Relaxed crystal structures

Hg5TeSe4 (I-4), relaxed in r2SCAN+rVV10:
{"group": "I-4", "cell": {"a": 9.821, "c": 6.232}, "sites": [["Hg", "8g", 0.1064, 0.2026, 0.2693], ["Hg", "2d", 0, 0.5, 0.75], ["Te", "2a", 0, 0, 0], ["Se", "8g", 0.1944, 0.4002, 0.0048]]}

Hg5TeSe4 (I-4), relaxed in r2SCAN:
{"group": "I-4", "cell": {"a": 9.889, "c": 6.269}, "sites": [["Hg", "8g", 0.1057, 0.2038, 0.267], ["Hg", "2d", 0, 0.5, 0.75], ["Te", "2a", 0, 0, 0], ["Se", "8g", 0.1954, 0.4004, 0.0033]]}
